Relaxed structures: Pnma YCuS2(101) on Fd-3m MgSc2S4(100)

2 cells of YCuS2(101) on 2 of MgSc2S4(100), with [010] along [011]; the film is strained by +1.8% and −4.3% in the plane and +0.9% along its normal. The learned potential PET-MAD placed the film on the substrate, for up to three pairs of terminations. DFT then relaxed up to 6 Å on each side of the interface, with the rest of the substrate held and the rest of the film rigid, and the same atoms of each slab alone.

The interface (32 Cu, 14 Mg, 120 S, 28 Sc and 32 Y atoms), relaxed in r2SCAN+rVV10:
226
Lattice="7.5195 0 0 0 15.0391 0 0 0 56" pbc="T T F"
S 5.632 0.377 6.999
S 5.632 7.897 6.999
S 1.776 1.713 7.733
S 1.776 9.232 7.733
Sc 3.732 0.363 8.288
Sc 3.732 7.882 8.288
Mg 7.416 0.268 8.511
Mg 7.416 7.788 8.511
S 3.67 5.584 9.672
S 3.67 13.103 9.672
Sc 1.825 3.394 9.768
Sc 1.825 10.914 9.768
S 0.039 5.493 9.919
S 0.039 13.012 9.919
S 3.916 1.965 10.245
S 7.278 2.042 10.241
Sc 5.59 3.922 10.237
S 3.916 9.484 10.245
S 7.278 9.561 10.241
Sc 5.59 11.442 10.237
Mg 3.811 7.317 11.489
Mg 3.811 14.836 11.489
S 1.825 3.767 12.461
S 1.825 11.287 12.461
Sc 0.116 5.681 12.607
Sc 0.116 13.201 12.607
Sc 0.025 1.949 12.716
S 5.797 3.899 12.691
Sc 0.025 9.469 12.716
S 5.797 11.418 12.691
S 1.787 0.047 12.764
S 5.83 7.513 12.779
S 1.787 7.566 12.764
S 5.83 15.033 12.779
Mg 3.76 3.76 14.001
Mg 3.76 11.279 14.001
Sc 1.88 0 15.331
Sc 5.64 0 15.331
S 0 1.769 15.252
S 0 5.751 15.252
Sc 1.88 7.52 15.331
Sc 5.64 7.52 15.331
S 0 9.288 15.252
S 0 13.27 15.252
S 3.76 1.769 15.409
S 3.76 5.751 15.409
S 3.76 9.288 15.409
S 3.76 13.27 15.409
Mg 0 3.76 16.66
Mg 0 11.279 16.66
S 1.991 0 17.911
S 5.529 0 17.911
S 1.991 7.52 17.911
S 5.529 7.52 17.911
Sc 3.76 1.88 17.989
Sc 3.76 5.64 17.989
Sc 3.76 9.399 17.989
Sc 3.76 13.159 17.989
S 1.991 3.76 18.067
S 5.529 3.76 18.067
S 1.991 11.279 18.067
S 5.529 11.279 18.067
Mg 0 0 19.318
Mg 0 7.52 19.318
S 3.727 2.064 20.562
Sc 1.808 3.839 20.645
S 3.702 5.56 20.58
S 3.785 9.53 20.552
Sc 1.844 11.261 20.556
S 3.772 13.053 20.557
S 7.422 2.02 20.696
Sc 5.583 3.853 20.667
S 7.476 9.513 20.677
Sc 5.664 11.313 20.684
S 7.456 5.579 20.85
S 0.031 13.097 20.819
Mg 3.942 0.043 21.873
Mg 3.792 7.566 21.991
S 1.817 11.069 22.991
Sc 7.426 1.83 23.143
S 1.809 0.123 23.183
S 1.617 3.726 23.207
S 5.689 3.706 23.313
Sc 0.017 9.268 23.297
S 5.882 11.376 23.278
S 1.821 7.375 23.435
Sc 0.32 13.059 23.417
S 5.718 7.453 23.484
Sc 7.445 5.607 23.591
S 5.672 14.969 23.733
Mg 3.699 11.357 24.436
Mg 3.616 4.13 24.596
Sc 3.462 14.922 25.195
Cu 5.711 8.651 25.405
S 2.063 12.894 25.545
S 2.987 2.141 25.809
Sc 2.482 8.101 25.825
S 0.328 9.488 25.756
S 4.046 9.875 26.192
S 0.015 5.349 26.311
S 3.696 5.742 26.395
Cu 7.464 7.543 26.969
Cu 4.563 1.896 27.3
Cu 1.679 1.213 27.416
S 4.095 14.57 27.688
S 0.119 14.65 27.685
Y 5.641 5.364 28.314
S 1.901 7.96 28.285
S 5.702 8.014 28.294
Y 2.066 12.823 28.306
Y 1.865 5.259 28.355
Y 5.867 12.809 28.684
S 5.739 2.671 28.955
S 1.98 2.651 29.145
S 0.256 11.208 29.453
S 3.909 11.26 29.509
Y 0.111 1.029 30.011
Y 3.881 1.033 30.097
Y 0.036 8.522 30.128
Y 3.832 8.543 30.078
S 0.034 5.687 30.374
S 3.79 5.69 30.364
S 2.013 14.233 30.84
S 5.786 14.23 30.942
Cu 0.205 12.753 31.143
Cu 3.861 12.824 31.156
Cu 5.679 6.341 31.638
Cu 1.932 6.354 31.634
S 1.956 8.63 31.947
S 5.672 8.62 31.963
S 0.073 2.381 32.36
S 3.833 2.381 32.36
Cu 0.076 4.659 32.522
Cu 3.836 4.659 32.522
Cu 1.955 13.311 33.066
Cu 5.715 13.311 33.066
S 0.073 11.909 33.319
S 3.833 11.909 33.319
S 1.954 5.336 33.769
S 5.713 5.336 33.769
Y 1.952 2.538 34.208
Y 5.712 2.538 34.208
Y 1.955 10.095 34.179
Y 5.714 10.095 34.179
S 1.95 14.906 34.695
S 5.709 14.906 34.695
S 0.075 8.556 35.215
S 3.835 8.556 35.215
Y 0.072 5.886 35.701
Y 3.831 5.886 35.701
Y 0.07 13.37 35.734
Y 3.83 13.37 35.734
S 0.072 3.09 36.142
S 3.832 3.09 36.142
S 1.952 11.555 36.594
S 5.712 11.555 36.594
Cu 0.075 10.158 36.842
Cu 3.835 10.158 36.842
Cu 1.952 3.771 37.39
Cu 5.712 3.771 37.39
S 1.952 6.051 37.548
S 5.711 6.051 37.548
S 0.073 14.746 38.06
S 3.833 14.746 38.06
Cu 0.076 1.985 38.222
Cu 3.836 1.985 38.222
Cu 1.955 10.637 38.765
Cu 5.715 10.637 38.765
S 0.073 9.236 39.019
S 3.833 9.236 39.019
S 1.954 2.663 39.469
S 5.713 2.663 39.469
Y 1.955 7.422 39.879
Y 5.714 7.422 39.879
Y 1.952 14.904 39.907
Y 5.712 14.904 39.907
S 1.95 12.233 40.394
S 5.709 12.233 40.394
S 0.075 5.882 40.915
S 3.835 5.882 40.915
Y 0.072 3.213 41.401
Y 3.831 3.213 41.401
Y 0.07 10.697 41.434
Y 3.83 10.697 41.434
S 0.072 0.416 41.842
S 3.832 0.416 41.842
S 1.952 8.881 42.294
S 5.712 8.881 42.294
Cu 0.075 7.484 42.542
Cu 3.835 7.484 42.542
Cu 1.952 1.098 43.09
Cu 5.712 1.098 43.09
S 1.952 3.377 43.248
S 5.711 3.377 43.248
S 0.072 12.055 43.739
S 3.832 12.055 43.739
Cu 0.078 14.342 43.948
Cu 3.838 14.342 43.948
Cu 1.962 8.019 44.443
Cu 5.722 8.019 44.443
S 0.076 6.526 44.676
S 3.836 6.526 44.676
S 1.955 0.011 45.182
S 5.714 0.011 45.182
Y 1.957 4.662 45.557
Y 5.716 4.662 45.557
Y 1.952 12.301 45.595
Y 5.712 12.301 45.595
S 1.953 9.553 46.147
S 5.713 9.553 46.147
S 0.078 3.222 46.704
S 3.837 3.222 46.704
Y 0.073 7.917 46.931
Y 3.833 7.917 46.931
Y 0.071 0.519 47.262
Y 3.831 0.519 47.262
S 0.073 12.639 47.542
S 3.833 12.639 47.542
Cu 0.074 5.048 47.962
Cu 3.834 5.048 47.962
S 1.954 6.28 48.083
S 5.714 6.28 48.083
Cu 1.956 13.552 48.375
Cu 5.716 13.552 48.375
S 1.95 0.611 49.033
S 5.71 0.611 49.033

The strained slab of Pnma YCuS2(101) alone (32 Cu, 64 S and 32 Y atoms), relaxed in r2SCAN+rVV10:
128
Lattice="7.5195 0 0 0 15.0391 0 0 0 35.84" pbc="T T F"
S 0.078 5.134 6.676
S 3.838 5.134 6.676
Cu 0.078 7.252 7.334
Cu 3.838 7.252 7.334
S 0.08 14.505 7.655
S 3.84 14.505 7.656
Cu 1.96 0.686 7.766
Cu 5.72 0.686 7.766
S 1.958 8.134 8.169
S 5.718 8.134 8.169
Y 1.958 5.24 8.443
Y 5.718 5.24 8.443
Y 1.96 12.856 8.788
Y 5.72 12.856 8.788
S 1.96 2.519 9.017
S 5.72 2.519 9.017
S 0.081 11.221 9.587
S 3.84 11.22 9.587
Y 0.078 8.455 10.132
Y 3.838 8.455 10.132
Y 0.081 1.081 10.156
Y 3.84 1.081 10.156
S 0.079 5.708 10.551
S 3.839 5.708 10.551
S 1.961 14.243 11.049
S 5.721 14.243 11.049
Cu 0.082 12.758 11.284
Cu 3.843 12.757 11.284
Cu 1.96 6.434 11.776
Cu 5.72 6.434 11.775
S 1.958 8.721 11.986
S 5.718 8.721 11.986
S 0.082 2.37 12.476
S 3.842 2.37 12.476
Cu 0.085 4.648 12.638
Cu 3.845 4.648 12.638
Cu 1.964 13.3 13.182
Cu 5.724 13.3 13.182
S 0.082 11.898 13.435
S 3.842 11.898 13.435
S 1.963 5.325 13.885
S 5.722 5.325 13.885
Y 1.961 2.528 14.324
Y 5.721 2.528 14.324
Y 1.963 10.084 14.295
Y 5.723 10.084 14.295
S 1.959 14.896 14.811
S 5.718 14.896 14.811
S 0.084 8.545 15.332
S 3.844 8.545 15.332
Y 0.081 5.875 15.817
Y 3.84 5.875 15.817
Y 0.079 13.36 15.851
Y 3.839 13.36 15.851
S 0.081 3.079 16.259
S 3.841 3.079 16.259
S 1.961 11.544 16.71
S 5.721 11.544 16.71
Cu 0.084 10.147 16.958
Cu 3.844 10.147 16.958
Cu 1.961 3.761 17.507
Cu 5.721 3.761 17.507
S 1.961 6.04 17.664
S 5.72 6.04 17.664
S 0.082 14.736 18.176
S 3.842 14.736 18.176
Cu 0.085 1.975 18.338
Cu 3.845 1.975 18.338
Cu 1.964 10.627 18.881
Cu 5.724 10.627 18.881
S 0.082 9.225 19.135
S 3.842 9.225 19.135
S 1.963 2.652 19.585
S 5.722 2.652 19.585
Y 1.963 7.411 19.995
Y 5.723 7.411 19.995
Y 1.961 14.894 20.024
Y 5.721 14.894 20.024
S 1.959 12.223 20.511
S 5.718 12.223 20.511
S 0.084 5.872 21.032
S 3.844 5.872 21.032
Y 0.081 3.202 21.517
Y 3.84 3.202 21.517
Y 0.079 10.686 21.55
Y 3.839 10.686 21.55
S 0.081 0.406 21.958
S 3.841 0.406 21.958
S 1.961 8.871 22.41
S 5.721 8.871 22.41
Cu 0.084 7.474 22.658
Cu 3.844 7.474 22.658
Cu 1.961 1.088 23.206
Cu 5.721 1.088 23.206
S 1.961 3.367 23.364
S 5.72 3.367 23.364
S 0.081 12.044 23.855
S 3.841 12.044 23.855
Cu 0.087 14.332 24.064
Cu 3.847 14.332 24.064
Cu 1.971 8.008 24.559
Cu 5.731 8.008 24.559
S 0.085 6.516 24.793
S 3.845 6.516 24.793
S 1.964 0.001 25.298
S 5.723 0.001 25.298
Y 1.966 4.651 25.673
Y 5.726 4.651 25.673
Y 1.961 12.29 25.712
Y 5.721 12.29 25.712
S 1.962 9.542 26.263
S 5.722 9.542 26.263
S 0.087 3.212 26.82
S 3.846 3.212 26.82
Y 0.082 7.906 27.047
Y 3.842 7.906 27.047
Y 0.08 0.509 27.378
Y 3.84 0.509 27.378
S 0.082 12.628 27.658
S 3.842 12.628 27.658
Cu 0.083 5.037 28.078
Cu 3.843 5.037 28.078
S 1.963 6.269 28.199
S 5.723 6.269 28.199
Cu 1.965 13.541 28.491
Cu 5.725 13.541 28.491
S 1.959 0.601 29.149
S 5.719 0.601 29.149
